Relaxed surfaces of MgVO3 (Cmcm)

Miller indices refer to the conventional cell with roughly a = 5.2 Å, b = 10.1 Å, c = 5.2 Å. A slab's termination, or an adsorbate's site, needn't be the most stable one. Unless it was free, the lattice is the bulk crystal's, which may come from another functional.

A (010) slab with H added as an adsorbate (1 H, 8 Mg, 24 O and 8 V atoms, net moment 1 μB), relaxed in r2SCAN+U with the first 14 atoms held:
41
Lattice="5.2282 0 0 0 10.5155 0 0 0 24.3379" pbc="T T F"
O 1.296 2.639 6.057
O 1.318 7.896 6.063
V 1.3 2.631 7.648
V 1.309 7.889 7.654
Mg 3.918 5.259 7.828
Mg 3.919 10.514 7.827
O 2.622 1.365 8.384
O 5.211 1.366 8.39
O 2.622 3.892 8.388
O 5.211 3.893 8.395
O 2.626 6.623 8.398
O 5.215 6.623 8.387
O 2.625 9.15 8.402
O 5.215 9.15 8.391
Mg 1.306 0.003 9.136
V 3.912 2.629 9.106
V 3.928 7.885 9.109
Mg 1.3 5.258 9.159
O 3.883 2.629 10.757
O 3.966 7.879 10.757
O 1.356 0.011 11.07
O 1.214 5.254 11.099
Mg 3.86 2.628 12.698
Mg 4.012 7.859 12.694
V 1.339 10.511 12.718
V 1.273 5.25 12.752
O 2.658 6.499 13.345
O 5.218 1.249 13.384
O 2.672 9.244 13.406
O 0.075 9.25 13.442
O 2.587 1.245 13.503
O 2.508 3.953 13.487
O 5.167 3.991 13.458
O 0.096 6.544 13.571
Mg 1.239 2.602 14.002
Mg 1.402 7.892 13.973
V 3.88 5.253 14.183
V 3.956 10.498 14.175
O 3.989 10.472 15.77
O 3.908 5.464 16.002
H 4.495 6.076 16.457

A (010) slab with H added as an adsorbate (1 H, 8 Mg, 24 O and 8 V atoms, net moment 1 μB), relaxed in r2SCAN+U with the first 14 atoms held:
41
Lattice="5.2282 0 0 0 10.5155 0 0 0 24.3379" pbc="T T F"
O 1.296 2.639 6.057
O 1.318 7.896 6.063
V 1.3 2.631 7.648
V 1.309 7.889 7.654
Mg 3.918 5.259 7.828
Mg 3.919 10.514 7.827
O 2.622 1.365 8.384
O 5.211 1.366 8.39
O 2.622 3.892 8.388
O 5.211 3.893 8.395
O 2.626 6.623 8.398
O 5.215 6.623 8.387
O 2.625 9.15 8.402
O 5.215 9.15 8.391
Mg 1.306 0.002 9.135
V 3.912 2.629 9.105
V 3.927 7.885 9.109
Mg 1.3 5.258 9.158
O 3.886 2.629 10.755
O 3.963 7.88 10.758
O 1.361 0.004 11.069
O 1.215 5.259 11.099
Mg 3.862 2.628 12.694
Mg 4.001 7.858 12.695
V 1.339 10.509 12.716
V 1.268 5.253 12.752
O 5.22 1.248 13.377
O 2.647 6.5 13.353
O 0.07 9.25 13.437
O 2.667 9.245 13.415
O 2.589 1.247 13.498
O 2.511 3.957 13.479
O 5.167 3.989 13.458
O 0.085 6.542 13.568
Mg 1.241 2.603 13.991
Mg 1.393 7.892 13.976
V 3.879 5.252 14.186
V 3.956 10.502 14.172
O 3.999 10.488 15.767
O 3.976 5.519 15.996
H 4.576 6.143 16.419

A (010) slab (8 Mg, 24 O and 8 V atoms), relaxed in r2SCAN+U with the first 14 atoms held:
40
Lattice="5.2282 0 0 0 10.5155 0 0 0 24.3379" pbc="T T F"
O 1.296 2.639 6.057
O 1.318 7.896 6.063
V 1.3 2.631 7.648
V 1.309 7.889 7.654
Mg 3.918 5.259 7.828
Mg 3.919 10.514 7.827
O 2.622 1.365 8.384
O 5.211 1.366 8.39
O 2.622 3.892 8.388
O 5.211 3.893 8.395
O 2.626 6.623 8.398
O 5.215 6.623 8.387
O 2.625 9.15 8.402
O 5.215 9.15 8.391
Mg 1.304 0.002 9.146
V 3.915 2.628 9.104
Mg 1.303 5.258 9.146
V 3.922 7.886 9.11
O 3.91 2.627 10.754
O 3.928 7.884 10.759
O 1.312 0 11.084
O 1.296 5.258 11.085
Mg 3.917 2.629 12.693
V 1.301 5.258 12.735
Mg 3.919 7.887 12.697
V 1.308 10.514 12.734
O 0.01 1.263 13.443
O 2.597 3.994 13.446
O 2.596 6.521 13.447
O 0.012 9.252 13.448
O 2.6 1.263 13.453
O 0.007 3.994 13.454
O 0.007 6.52 13.455
O 2.601 9.251 13.455
Mg 1.303 2.628 14.01
Mg 1.304 7.887 14.015
V 3.922 0 14.19
V 3.913 5.258 14.19
O 3.931 0.003 15.781
O 3.905 5.258 15.782
